Relaxed structures from a DFT study of these cases:
- the reaction RuO4 → RuO3* + O* at a full inhibitor layer of butyl(dimethylamino)dimethylsilane (bound by SiMe2(nBu)(NMe2) → SiC8H20N* + ½ H2; 1.9 per nm²) on bare Ru(0001)
- the reaction RuO4 → RuO3* + O* at a full inhibitor layer of butyl(dimethylamino)dimethylsilane (bound by SiMe2(nBu)(NMe2) → SiC8H20N* + ½ H2; 1.9 per nm²), less one molecule per cell, on bare Ru(0001)

They can include metastable forms and reference structures, such as a clean host or a free molecule. Learned potentials proposed many of the starting structures, and made any amorphous part.

A slab (C24H60N3Ru100Si3), relaxed in r2SCAN+rVV10 with the first 50 atoms held:
190
Lattice="13.485 0 0 -6.7425 11.6784 0 0 0 27.5" pbc="T T F"
Ru 0 1.557 6
Ru 2.697 1.557 6
Ru 5.394 1.557 6
Ru 8.091 1.557 6
Ru 10.788 1.557 6
Ru -1.349 3.893 6
Ru 1.348 3.893 6
Ru 4.045 3.893 6
Ru 6.742 3.893 6
Ru 9.439 3.893 6
Ru -2.697 6.229 6
Ru 0 6.229 6
Ru 2.697 6.229 6
Ru 5.394 6.229 6
Ru 8.091 6.229 6
Ru -4.046 8.564 6
Ru -1.349 8.564 6
Ru 1.348 8.564 6
Ru 4.045 8.564 6
Ru 6.742 8.564 6
Ru -5.394 10.9 6
Ru -2.697 10.9 6
Ru 0 10.9 6
Ru 2.697 10.9 6
Ru 5.394 10.9 6
Ru 1.348 0.779 8.126
Ru 4.045 0.779 8.126
Ru 6.742 0.779 8.126
Ru 9.439 0.779 8.126
Ru 12.136 0.779 8.126
Ru 0 3.114 8.126
Ru 2.697 3.114 8.126
Ru 5.394 3.114 8.126
Ru 8.091 3.114 8.126
Ru 10.788 3.114 8.126
Ru -1.349 5.45 8.126
Ru 1.348 5.45 8.126
Ru 4.045 5.45 8.126
Ru 6.742 5.45 8.126
Ru 9.439 5.45 8.126
Ru -2.697 7.786 8.126
Ru 0 7.786 8.126
Ru 2.697 7.786 8.126
Ru 5.394 7.786 8.126
Ru 8.091 7.786 8.126
Ru -4.046 10.121 8.126
Ru -1.349 10.121 8.126
Ru 1.348 10.121 8.126
Ru 4.045 10.121 8.126
Ru 6.742 10.121 8.126
Ru 8.102 1.549 10.249
Ru 5.384 1.559 10.247
Ru 10.796 1.55 10.25
Ru 4.042 3.899 10.23
Ru 6.737 3.904 10.248
Ru 9.442 3.894 10.243
Ru -2.694 6.216 10.244
Ru -4.062 8.553 10.239
Ru 4.036 8.557 10.248
Ru -5.4 10.904 10.241
Ru 0.003 10.887 10.242
Ru 2.686 10.902 10.242
Ru 0.001 1.548 10.259
Ru 2.697 1.555 10.255
Ru -1.346 3.889 10.252
Ru 1.347 3.89 10.255
Ru -0.002 6.238 10.259
Ru 2.696 6.227 10.251
Ru 5.398 6.212 10.276
Ru 8.078 6.226 10.259
Ru -1.337 8.562 10.251
Ru 1.343 8.565 10.256
Ru 6.753 8.572 10.253
Ru -2.681 10.904 10.261
Ru 5.402 10.908 10.252
Ru 9.436 0.749 12.284
Ru 1.378 0.781 12.293
Ru 4.004 0.795 12.307
Ru 6.733 0.761 12.304
Ru 0.016 3.133 12.292
Ru 2.696 3.102 12.298
Ru 5.438 3.075 12.33
Ru 8.101 3.073 12.288
Ru 10.792 3.141 12.284
Ru -1.356 5.412 12.294
Ru 1.369 5.424 12.291
Ru 4.014 5.441 12.299
Ru 9.464 5.447 12.29
Ru -2.73 7.783 12.292
Ru 2.694 7.75 12.289
Ru 5.395 7.778 12.292
Ru 8.083 7.779 12.292
Ru -4.05 10.129 12.301
Ru -1.397 10.08 12.348
Ru 1.348 10.135 12.291
Ru 4.027 10.101 12.295
Ru 12.145 0.824 12.403
Ru 6.755 5.461 12.418
Ru 0.041 7.783 12.405
Ru 6.685 10.106 12.355
C 6.703 2.508 14.02
C -2.488 9.23 14.026
H 7.835 2.736 14.145
H -2.889 8.131 14.123
C 5.386 9.684 14.058
H 4.244 9.929 14.149
H 6.641 1.469 14.423
H -3.349 9.803 14.444
H 5.416 8.669 14.488
H 3.798 4.387 14.66
N 12.165 0.889 14.751
H 10.541 2.231 14.791
H 8.869 4.525 14.829
N 6.884 5.305 14.777
H 0.45 5.745 14.788
H 8.749 6.288 14.801
N 0.038 7.811 14.752
H 10.07 0.525 14.86
H 0.618 1.75 14.948
H -0.715 2.909 14.851
H -1.271 6.14 14.856
H 2.11 7.421 14.87
H 1.683 9.139 14.965
H 0.139 11.063 15.039
H -5.112 11.376 15.039
H 5.177 6.517 15.074
C 10.808 1.255 15.213
C 8.298 5.375 15.21
C -0.28 6.442 15.213
H 6.741 7.357 15.176
C -0.409 1.937 15.263
Si 6.107 3.745 15.285
C 1.383 8.137 15.277
Si -1.183 9.028 15.34
Si 5.931 10.922 15.333
H 3.905 2.841 15.418
C 6.206 6.437 15.43
C 4.255 3.881 15.526
C -5.745 10.902 15.794
H -5.419 9.859 15.876
C -0.4 10.631 15.89
H 5.403 0.914 16.01
H -2.491 11.301 16.018
H 1.689 4.432 16.06
H 10.763 1.319 16.308
H 8.376 5.405 16.305
H -0.247 6.369 16.308
H -0.453 1.997 16.361
H 1.404 8.071 16.377
C -1.502 11.585 16.403
H 6.213 6.33 16.525
H -2.577 7.364 16.59
H 0.339 10.459 16.681
H 3.897 10.665 16.748
C 3.693 4.48 16.814
H 3.815 5.57 16.798
C -2.043 8.283 16.842
H 4.919 8.416 16.774
H -5.584 11.39 16.76
H 7.886 3.002 16.888
C 4.975 10.567 16.928
C 6.842 3.315 16.966
C 2.211 4.155 16.982
H 2.096 3.068 17.074
H -2.783 8.999 17.209
H 6.282 2.489 17.411
C 5.255 9.173 17.494
H 6.335 9.016 17.613
H 4.243 4.13 17.697
H 6.792 4.15 17.672
H -1.359 8.061 17.667
H 5.227 11.326 17.682
C -1.567 11.657 17.925
H 4.056 1.835 18
H 3.058 0.391 18.104
H 1.675 5.937 18.094
C 1.582 4.85 18.18
H 6.122 0.385 18.3
H 0.519 4.614 18.273
H -1.641 10.647 18.339
C 4.01 0.826 18.416
H 4.525 6.741 18.689
H 3.488 9.036 18.709
C 4.57 8.907 18.831
H 2.072 4.553 19.111
C 4.869 7.517 19.377
H 4 0.913 19.504
H 5.944 7.378 19.519
H 4.887 9.668 19.553
H 4.382 7.346 20.339

A slab (C24H60N3Ru100Si3), relaxed in r2SCAN+rVV10 with the first 50 atoms held:
190
Lattice="13.485 0 0 -6.7425 11.6784 0 0 0 27.5" pbc="T T F"
Ru 0 1.557 6
Ru 2.697 1.557 6
Ru 5.394 1.557 6
Ru 8.091 1.557 6
Ru 10.788 1.557 6
Ru -1.349 3.893 6
Ru 1.348 3.893 6
Ru 4.045 3.893 6
Ru 6.742 3.893 6
Ru 9.439 3.893 6
Ru -2.697 6.229 6
Ru 0 6.229 6
Ru 2.697 6.229 6
Ru 5.394 6.229 6
Ru 8.091 6.229 6
Ru -4.046 8.564 6
Ru -1.349 8.564 6
Ru 1.348 8.564 6
Ru 4.045 8.564 6
Ru 6.742 8.564 6
Ru -5.394 10.9 6
Ru -2.697 10.9 6
Ru 0 10.9 6
Ru 2.697 10.9 6
Ru 5.394 10.9 6
Ru 1.348 0.779 8.126
Ru 4.045 0.779 8.126
Ru 6.742 0.779 8.126
Ru 9.439 0.779 8.126
Ru 12.136 0.779 8.126
Ru 0 3.114 8.126
Ru 2.697 3.114 8.126
Ru 5.394 3.114 8.126
Ru 8.091 3.114 8.126
Ru 10.788 3.114 8.126
Ru -1.349 5.45 8.126
Ru 1.348 5.45 8.126
Ru 4.045 5.45 8.126
Ru 6.742 5.45 8.126
Ru 9.439 5.45 8.126
Ru -2.697 7.786 8.126
Ru 0 7.786 8.126
Ru 2.697 7.786 8.126
Ru 5.394 7.786 8.126
Ru 8.091 7.786 8.126
Ru -4.046 10.121 8.126
Ru -1.349 10.121 8.126
Ru 1.348 10.121 8.126
Ru 4.045 10.121 8.126
Ru 6.742 10.121 8.126
Ru 10.798 1.549 10.246
Ru 2.694 1.553 10.248
Ru 5.388 1.569 10.247
Ru 8.092 1.558 10.249
Ru -1.346 3.893 10.249
Ru 4.046 3.895 10.237
Ru -2.696 6.215 10.246
Ru -4.059 8.557 10.239
Ru -1.335 8.561 10.248
Ru 6.739 8.562 10.246
Ru 0.005 10.894 10.246
Ru -0.004 1.553 10.257
Ru 1.348 3.894 10.253
Ru 6.732 3.901 10.255
Ru 9.436 3.889 10.252
Ru -0.001 6.239 10.262
Ru 2.69 6.23 10.255
Ru 5.398 6.222 10.266
Ru 8.082 6.231 10.252
Ru 1.339 8.563 10.255
Ru 4.046 8.568 10.254
Ru -5.4 10.906 10.256
Ru -2.683 10.902 10.26
Ru 2.712 10.895 10.253
Ru 5.391 10.904 10.268
Ru 1.382 0.79 12.289
Ru 4.027 0.794 12.297
Ru 6.743 0.751 12.284
Ru 9.397 0.781 12.279
Ru 0.027 3.136 12.293
Ru 2.679 3.107 12.288
Ru 8.116 3.089 12.268
Ru 10.785 3.13 12.287
Ru -1.351 5.419 12.294
Ru 1.358 5.429 12.29
Ru 9.466 5.444 12.285
Ru 4.022 5.454 12.305
Ru -2.73 7.787 12.29
Ru 2.708 7.761 12.286
Ru 5.384 7.777 12.285
Ru 8.068 7.791 12.283
Ru -4.035 10.135 12.312
Ru -1.388 10.088 12.338
Ru 1.338 10.145 12.288
Ru 6.763 10.106 12.308
Ru 12.14 0.809 12.39
Ru 5.413 3.083 12.352
Ru 6.767 5.455 12.402
Ru 0.025 7.772 12.419
Ru 4.043 10.108 12.362
C -2.511 9.266 14.018
H -2.89 8.17 14.142
H -3.365 9.852 14.441
C 5.701 2.73 14.459
H 3.495 5.074 14.488
H 7.378 9.962 14.45
C 3.916 10.077 14.508
H 10.901 2.769 14.595
H 9.081 5.471 14.558
N 12.071 1.002 14.673
H 6.627 2.175 14.676
H -0.232 2.754 14.744
N 6.963 5.418 14.699
H 9.963 1.268 14.785
H 4.872 2.1 14.807
H 8.395 3.846 14.815
H 0.069 5.66 14.838
H -1.595 6.265 14.839
H 7.734 7.372 14.844
N -0.083 7.762 14.756
H 3.943 9.031 14.839
H 2.943 10.479 14.828
H 0.686 1.243 14.869
H 1.926 7.138 14.909
H 5.969 7.282 14.871
H 0.536 10.905 14.878
H 1.686 8.885 15.048
C 10.885 1.777 15.083
C 8.291 4.902 15.083
C -0.239 1.738 15.171
C -0.585 6.451 15.222
C 6.88 6.791 15.222
C 1.273 7.918 15.319
Si -1.155 9.135 15.291
Si 5.684 4.316 15.399
C 6.925 10.236 15.42
Si 5.226 11.009 15.391
C 4.032 5.211 15.451
H 4.195 6.29 15.544
H -0.967 11.504 15.48
H 2.207 3.072 15.557
C -0.219 10.716 15.654
H -5.835 10.883 15.923
H 6.858 9.309 15.996
H 10.875 1.946 16.169
H 8.467 5.021 16.161
H -0.27 1.833 16.264
H -0.597 6.4 16.319
H 6.91 6.806 16.323
H 1.259 7.82 16.416
H 8.463 0.805 16.521
H 3.61 2.651 16.511
C 2.708 3.274 16.512
H 2.174 5.345 16.55
C 3.094 4.746 16.574
H -2.648 7.77 16.769
H 4.768 8.468 16.836
C -1.968 8.614 16.908
H 6.876 1.339 17.022
C 0.383 10.892 17.05
C 6.184 4.08 17.208
H 1.187 10.163 17.216
C 4.776 11.274 17.22
C 7.67 0.622 17.257
H 7.156 3.599 17.318
H -2.562 9.454 17.281
H 3.699 11.469 17.275
H 3.558 4.949 17.546
H 12.003 0.508 17.588
H 1.581 1.809 17.667
C 1.831 2.872 17.69
H 0.896 3.439 17.697
H 5.454 3.436 17.706
H -1.252 8.348 17.69
H 6.207 5.023 17.763
C 4.459 8.795 17.835
H 3.373 8.94 17.775
H -0.372 10.69 17.818
H 6.211 9.98 18.199
C 5.125 10.125 18.173
H 2.342 3.07 18.636
H 4.31 6.761 18.594
C 8.188 0.868 18.666
H 8.64 1.858 18.765
C 4.788 7.708 18.848
H 8.945 0.131 18.947
H 5.867 7.536 18.897
H 4.839 10.4 19.197
H 7.378 0.801 19.396
H 4.458 7.992 19.85

A slab (C24H60N3O4Ru101Si3), relaxed in r2SCAN+rVV10 with the first 50 atoms held:
195
Lattice="13.485 0 0 -6.7425 11.6784 0 0 0 27.5" pbc="T T F"
Ru 0 1.557 6
Ru 2.697 1.557 6
Ru 5.394 1.557 6
Ru 8.091 1.557 6
Ru 10.788 1.557 6
Ru -1.349 3.893 6
Ru 1.348 3.893 6
Ru 4.045 3.893 6
Ru 6.742 3.893 6
Ru 9.439 3.893 6
Ru -2.697 6.229 6
Ru 0 6.229 6
Ru 2.697 6.229 6
Ru 5.394 6.229 6
Ru 8.091 6.229 6
Ru -4.046 8.564 6
Ru -1.349 8.564 6
Ru 1.348 8.564 6
Ru 4.045 8.564 6
Ru 6.742 8.564 6
Ru -5.394 10.9 6
Ru -2.697 10.9 6
Ru 0 10.9 6
Ru 2.697 10.9 6
Ru 5.394 10.9 6
Ru 1.348 0.779 8.126
Ru 4.045 0.779 8.126
Ru 6.742 0.779 8.126
Ru 9.439 0.779 8.126
Ru 12.136 0.779 8.126
Ru 0 3.114 8.126
Ru 2.697 3.114 8.126
Ru 5.394 3.114 8.126
Ru 8.091 3.114 8.126
Ru 10.788 3.114 8.126
Ru -1.349 5.45 8.126
Ru 1.348 5.45 8.126
Ru 4.045 5.45 8.126
Ru 6.742 5.45 8.126
Ru 9.439 5.45 8.126
Ru -2.697 7.786 8.126
Ru 0 7.786 8.126
Ru 2.697 7.786 8.126
Ru 5.394 7.786 8.126
Ru 8.091 7.786 8.126
Ru -4.046 10.121 8.126
Ru -1.349 10.121 8.126
Ru 1.348 10.121 8.126
Ru 4.045 10.121 8.126
Ru 6.742 10.121 8.126
Ru 10.794 1.543 10.246
Ru 1.351 3.891 10.241
Ru 9.436 3.889 10.24
Ru 5.413 6.227 10.249
Ru 8.084 6.224 10.249
Ru -4.043 8.555 10.249
Ru 1.347 8.573 10.23
Ru 6.741 8.566 10.247
Ru -5.403 10.897 10.242
Ru -0.003 10.889 10.243
Ru -0.005 1.558 10.271
Ru 2.703 1.56 10.257
Ru 5.395 1.556 10.251
Ru 8.082 1.555 10.253
Ru -1.34 3.891 10.255
Ru 4.056 3.881 10.263
Ru 6.732 3.897 10.255
Ru -2.698 6.224 10.253
Ru -0.015 6.236 10.261
Ru 2.693 6.221 10.253
Ru -1.334 8.572 10.255
Ru 4.049 8.57 10.258
Ru -2.685 10.902 10.258
Ru 2.713 10.893 10.258
Ru 5.392 10.905 10.26
Ru 1.362 0.727 12.276
Ru 4.023 0.803 12.307
Ru 6.745 0.752 12.285
Ru 9.391 0.777 12.279
Ru -0.058 3.063 12.345
Ru 2.772 3.055 12.334
Ru 8.1 3.078 12.274
Ru 10.776 3.086 12.268
Ru 9.431 5.428 12.265
Ru 4.085 5.478 12.291
Ru -2.684 7.792 12.311
Ru 2.712 7.776 12.275
Ru 5.402 7.792 12.268
Ru 8.072 7.787 12.28
Ru -4.035 10.106 12.303
Ru 6.755 10.111 12.297
Ru 1.316 10.15 12.298
Ru 12.145 0.792 12.407
Ru 5.393 3.103 12.379
Ru -1.448 5.404 12.409
Ru 1.376 5.531 12.357
Ru 6.79 5.465 12.396
Ru 0.059 7.767 12.387
Ru -1.415 10.11 12.381
Ru 4.044 10.104 12.361
O 1.395 3.836 13.473
O 1.198 6.989 13.953
C -2.664 9.43 14.033
H -3.784 9.73 14.141
O -1.195 4.722 14.257
H 3.503 5.467 14.267
H -2.69 8.313 14.258
C 5.372 3.093 14.542
C 3.851 9.981 14.501
H 10.88 2.738 14.567
H 9.178 5.185 14.558
Ru -0.547 6.423 14.558
H 7.287 9.968 14.583
N 12.019 0.945 14.705
N 7.076 5.513 14.653
H 8.156 7.332 14.658
H 0.819 10.523 14.743
H 9.912 1.247 14.776
H 4.37 2.754 14.837
H 8.194 3.705 14.754
H 4.447 6.855 14.841
H 3.931 8.936 14.832
H 2.85 10.304 14.809
H 6.468 0.215 14.931
H 0.64 1.182 14.885
H 6.086 2.349 14.914
H 6.403 7.506 14.878
H 2.778 0.051 14.99
H -0.296 2.69 14.981
C 8.281 4.759 15.045
H 4.323 0.837 15.086
C 10.839 1.756 15.068
C 4.121 5.849 15.124
C 7.262 6.889 15.134
C -0.277 1.636 15.266
Si 5.599 4.712 15.363
Si 5.1 10.959 15.435
C 6.808 10.217 15.544
C 0.258 11.122 15.497
C 3.652 0.173 15.645
H 1.829 4.374 15.642
O -1.322 7.295 15.788
Si -2.294 10.155 15.776
H 10.81 1.96 16.146
H 8.451 4.821 16.129
H 2.415 6.754 16.08
H 6.752 9.294 16.125
H -5.997 10.891 16.072
H 1.001 11.616 16.141
H 7.428 6.917 16.222
C 3.128 5.951 16.293
N -0.643 10.315 16.262
H -0.272 1.581 16.364
C 2.36 4.664 16.554
H 0.739 8.748 16.619
H 2.637 1.746 16.719
H 3.067 3.853 16.765
H -4.314 9.253 16.829
C 3.221 0.845 16.949
H -2.956 8.158 17.134
H 4.835 8.43 17.089
C -3.249 9.205 17.074
C 5.957 4.58 17.208
H 3.672 6.245 17.197
C 0.057 9.419 17.161
C 4.556 11.257 17.234
H 5.065 1.877 17.296
H 3.459 11.308 17.261
H 6.725 3.832 17.419
H 2.539 0.184 17.501
H 0.625 5.569 17.479
H 11.647 0.568 17.553
H 6.279 5.528 17.647
H 5.057 4.27 17.743
C 1.374 4.804 17.705
H -0.642 8.798 17.716
C 4.382 1.231 17.859
H 0.844 3.867 17.894
H 0.655 10.003 17.874
H 3.422 8.834 18.033
H 4.961 0.337 18.112
C 4.518 8.816 18.066
H -3.121 9.665 18.058
C 5.042 10.233 18.267
H 6.138 10.209 18.276
H 1.879 5.096 18.631
H 3.337 2.829 18.894
C 3.92 1.934 19.128
H 4.606 6.869 19.054
H 6.088 7.819 19.183
C 4.996 7.882 19.17
H 4.746 10.565 19.269
H 3.281 1.278 19.725
H 4.763 2.237 19.752
H 4.679 8.247 20.15

A slab (C16H40N2O4Ru101Si2), relaxed in r2SCAN+rVV10 with the first 50 atoms held:
165
Lattice="13.485 0 0 -6.7425 11.6784 0 0 0 27.5" pbc="T T F"
Ru 0 1.557 6
Ru 2.697 1.557 6
Ru 5.394 1.557 6
Ru 8.091 1.557 6
Ru 10.788 1.557 6
Ru -1.349 3.893 6
Ru 1.348 3.893 6
Ru 4.045 3.893 6
Ru 6.742 3.893 6
Ru 9.439 3.893 6
Ru -2.697 6.229 6
Ru 0 6.229 6
Ru 2.697 6.229 6
Ru 5.394 6.229 6
Ru 8.091 6.229 6
Ru -4.046 8.564 6
Ru -1.349 8.564 6
Ru 1.348 8.564 6
Ru 4.045 8.564 6
Ru 6.742 8.564 6
Ru -5.394 10.9 6
Ru -2.697 10.9 6
Ru 0 10.9 6
Ru 2.697 10.9 6
Ru 5.394 10.9 6
Ru 1.348 0.779 8.126
Ru 4.045 0.779 8.126
Ru 6.742 0.779 8.126
Ru 9.439 0.779 8.126
Ru 12.136 0.779 8.126
Ru 0 3.114 8.126
Ru 2.697 3.114 8.126
Ru 5.394 3.114 8.126
Ru 8.091 3.114 8.126
Ru 10.788 3.114 8.126
Ru -1.349 5.45 8.126
Ru 1.348 5.45 8.126
Ru 4.045 5.45 8.126
Ru 6.742 5.45 8.126
Ru 9.439 5.45 8.126
Ru -2.697 7.786 8.126
Ru 0 7.786 8.126
Ru 2.697 7.786 8.126
Ru 5.394 7.786 8.126
Ru 8.091 7.786 8.126
Ru -4.046 10.121 8.126
Ru -1.349 10.121 8.126
Ru 1.348 10.121 8.126
Ru 4.045 10.121 8.126
Ru 6.742 10.121 8.126
Ru 2.694 1.555 10.249
Ru -1.352 3.892 10.248
Ru 6.736 3.887 10.208
Ru 2.688 6.228 10.242
Ru -4.071 8.552 10.249
Ru -1.329 8.565 10.249
Ru -5.396 10.908 10.231
Ru -2.683 10.905 10.249
Ru 0.006 10.889 10.222
Ru 2.689 10.9 10.243
Ru -0.002 1.552 10.263
Ru 5.388 1.565 10.257
Ru 8.097 1.561 10.267
Ru 10.796 1.55 10.259
Ru 1.347 3.889 10.252
Ru 4.048 3.889 10.259
Ru 9.432 3.897 10.282
Ru -2.697 6.221 10.252
Ru 0 6.231 10.26
Ru 5.4 6.214 10.275
Ru 8.079 6.219 10.272
Ru 1.343 8.563 10.258
Ru 4.038 8.554 10.251
Ru 6.752 8.569 10.252
Ru 5.394 10.917 10.253
Ru 6.733 0.72 12.29
Ru 1.368 0.781 12.291
Ru 4.027 0.821 12.293
Ru 9.408 0.785 12.292
Ru 0.014 3.124 12.293
Ru 2.712 3.111 12.309
Ru 10.772 3.109 12.293
Ru -1.327 5.404 12.293
Ru 1.373 5.413 12.291
Ru 3.979 5.476 12.3
Ru -2.677 7.815 12.263
Ru 2.696 7.752 12.286
Ru 5.383 7.78 12.304
Ru -1.389 10.097 12.322
Ru 1.352 10.135 12.29
Ru 4.034 10.093 12.297
Ru 6.669 10.136 12.315
Ru -4.022 10.154 12.281
Ru 12.141 0.814 12.419
Ru 8.171 3.031 12.352
Ru 5.319 3.066 12.353
Ru 9.51 5.434 12.391
Ru 6.7 5.472 12.382
Ru 0.032 7.762 12.402
Ru 8.089 7.862 12.39
O 6.743 3.791 13.494
C 5.462 9.6 14.028
C -2.381 9.331 14.053
H -2.762 8.257 14.177
H 4.338 9.83 14.187
O 8.31 8.082 14.346
H 6.29 0.575 14.352
O 9.4 5.361 14.378
H 5.559 8.577 14.458
H -3.213 9.912 14.496
Ru 7.855 6.324 14.558
N 12.095 0.777 14.734
H -0.279 5.587 14.724
N -0.058 7.688 14.704
H 1.14 10.436 14.714
H -1.82 6.468 14.824
H -5.041 11.648 14.809
H 10.078 0.096 14.85
H 10.279 1.856 14.862
H 1.927 8.422 14.932
H 0.396 1.915 14.95
H -1.106 2.854 14.971
H 1.766 6.663 15.001
C 10.702 0.913 15.225
H 4.797 2.475 15.207
C -0.777 6.468 15.15
Si -0.939 9.193 15.246
C -0.636 1.92 15.301
C 1.299 7.608 15.296
Si 6.086 10.869 15.266
C 6.608 0.34 15.398
C 0.335 10.567 15.46
H 7.444 1.017 15.606
O 6.589 5.93 15.616
H -5.134 10.084 15.624
C -5.576 11.083 15.58
H 4.545 0.113 15.964
C 5.083 2.182 16.223
H -0.754 6.379 16.243
C 5.419 0.699 16.28
H 10.671 0.915 16.322
H -0.65 1.893 16.4
H 1.251 7.644 16.394
H 0.806 10.382 16.437
H 5.939 2.798 16.506
H -5.424 11.577 16.545
H 6.097 8.319 16.637
H 4.275 10.147 16.795
H 4.25 2.428 16.885
H -2.445 8.087 16.908
C -1.655 8.84 16.946
C 5.347 10.345 16.919
H 5.637 0.397 17.313
H -2.096 9.758 17.342
C 6.042 9.074 17.43
H -0.897 8.51 17.662
H 7.081 9.303 17.692
H 5.43 11.142 17.669
H 6.103 6.441 18.281
H 4.317 8.21 18.369
C 5.355 8.44 18.635
C 6.063 7.172 19.092
H 7.092 7.388 19.391
H 5.308 9.168 19.453
H 5.559 6.712 19.944

A slab (C16H40N2O4Ru101Si2), relaxed in r2SCAN+rVV10 with the first 50 atoms held:
165
Lattice="13.485 0 0 -6.7425 11.6784 0 0 0 27.5" pbc="T T F"
Ru 0 1.557 6
Ru 2.697 1.557 6
Ru 5.394 1.557 6
Ru 8.091 1.557 6
Ru 10.788 1.557 6
Ru -1.349 3.893 6
Ru 1.348 3.893 6
Ru 4.045 3.893 6
Ru 6.742 3.893 6
Ru 9.439 3.893 6
Ru -2.697 6.229 6
Ru 0 6.229 6
Ru 2.697 6.229 6
Ru 5.394 6.229 6
Ru 8.091 6.229 6
Ru -4.046 8.564 6
Ru -1.349 8.564 6
Ru 1.348 8.564 6
Ru 4.045 8.564 6
Ru 6.742 8.564 6
Ru -5.394 10.9 6
Ru -2.697 10.9 6
Ru 0 10.9 6
Ru 2.697 10.9 6
Ru 5.394 10.9 6
Ru 1.348 0.779 8.126
Ru 4.045 0.779 8.126
Ru 6.742 0.779 8.126
Ru 9.439 0.779 8.126
Ru 12.136 0.779 8.126
Ru 0 3.114 8.126
Ru 2.697 3.114 8.126
Ru 5.394 3.114 8.126
Ru 8.091 3.114 8.126
Ru 10.788 3.114 8.126
Ru -1.349 5.45 8.126
Ru 1.348 5.45 8.126
Ru 4.045 5.45 8.126
Ru 6.742 5.45 8.126
Ru 9.439 5.45 8.126
Ru -2.697 7.786 8.126
Ru 0 7.786 8.126
Ru 2.697 7.786 8.126
Ru 5.394 7.786 8.126
Ru 8.091 7.786 8.126
Ru -4.046 10.121 8.126
Ru -1.349 10.121 8.126
Ru 1.348 10.121 8.126
Ru 4.045 10.121 8.126
Ru 6.742 10.121 8.126
Ru 5.388 1.557 10.247
Ru 4.046 3.896 10.246
Ru 9.444 3.882 10.214
Ru -4.06 8.559 10.243
Ru 4.034 8.557 10.249
Ru -5.394 10.909 10.234
Ru 0.005 10.893 10.223
Ru 2.685 10.896 10.241
Ru 5.399 10.914 10.246
Ru -0.001 1.55 10.259
Ru 2.696 1.557 10.256
Ru 8.088 1.562 10.27
Ru 10.801 1.559 10.268
Ru -1.351 3.884 10.261
Ru 1.343 3.889 10.254
Ru 6.746 3.896 10.28
Ru -2.701 6.211 10.262
Ru 0.008 6.239 10.251
Ru 2.693 6.219 10.251
Ru 5.392 6.225 10.257
Ru 8.096 6.222 10.271
Ru -1.335 8.561 10.252
Ru 1.339 8.565 10.255
Ru 6.764 8.565 10.26
Ru -2.68 10.909 10.255
Ru 9.418 0.722 12.281
Ru 1.372 0.783 12.292
Ru 4.013 0.815 12.297
Ru 6.744 0.781 12.306
Ru -0.009 3.122 12.296
Ru 2.69 3.112 12.308
Ru 5.392 3.094 12.302
Ru 10.85 3.087 12.335
Ru -1.3 5.45 12.294
Ru 1.368 5.412 12.29
Ru 4.016 5.434 12.3
Ru -2.697 7.795 12.278
Ru 2.687 7.757 12.284
Ru 5.362 7.802 12.29
Ru -1.388 10.089 12.324
Ru 1.334 10.135 12.287
Ru 4.033 10.095 12.291
Ru 6.664 10.138 12.312
Ru -4.02 10.164 12.29
Ru 12.13 0.815 12.421
Ru 8.005 3.035 12.355
Ru 6.668 5.433 12.385
Ru 9.473 5.476 12.374
Ru 0.03 7.763 12.405
Ru 8.093 7.861 12.392
O 9.436 3.795 13.504
C 5.43 9.589 14.004
C -2.405 9.325 14.055
H -2.776 8.247 14.189
H 4.3 9.801 14.165
H 6.253 0.546 14.366
O 6.815 5.334 14.36
O 7.897 8.058 14.35
H 5.548 8.556 14.406
H -3.234 9.908 14.504
Ru 8.35 6.299 14.563
N 12.063 0.748 14.749
H -0.191 5.583 14.717
N -0.052 7.69 14.694
H 10.031 0.105 14.825
H 10.268 1.868 14.839
H -1.772 6.409 14.808
H 1.101 10.432 14.751
H -5.09 11.518 14.85
H 1.907 8.485 14.924
H 0.382 1.85 14.994
H -1.102 2.819 15.002
H 1.804 6.72 14.973
H 4.786 2.461 15.147
C -0.729 6.445 15.134
C 10.661 0.916 15.206
C -0.655 1.876 15.332
C 1.307 7.647 15.28
Si -0.966 9.173 15.255
Si 6.018 10.824 15.287
C 6.564 0.329 15.417
C 0.291 10.559 15.492
H 7.403 1.006 15.617
O 9.609 5.938 15.648
C -5.648 11.006 15.641
H -5.229 10.002 15.742
H 4.044 8.098 15.877
H 4.498 0.125 15.986
C 5.054 2.199 16.178
H -0.721 6.355 16.227
C 5.376 0.714 16.287
H 10.603 0.922 16.302
H 5.513 6.131 16.275
H -0.685 1.843 16.43
H 1.265 7.67 16.378
H 5.913 2.813 16.456
H 0.755 10.374 16.472
H -5.501 11.546 16.581
H 6.451 8.472 16.665
H 4.213 2.478 16.816
H 3.871 5.779 16.795
C 4.397 7.885 16.892
H -2.454 7.991 16.87
C -1.701 8.78 16.934
C 5.245 10.294 16.925
H 4.158 10.424 16.924
C 4.742 6.406 16.999
C 5.567 8.809 17.225
H 5.587 0.445 17.329
H -2.19 9.678 17.322
H 3.562 8.133 17.559
H -0.946 8.481 17.666
H 5.627 10.945 17.72
H 5.108 6.157 17.998
H 5.824 8.683 18.281
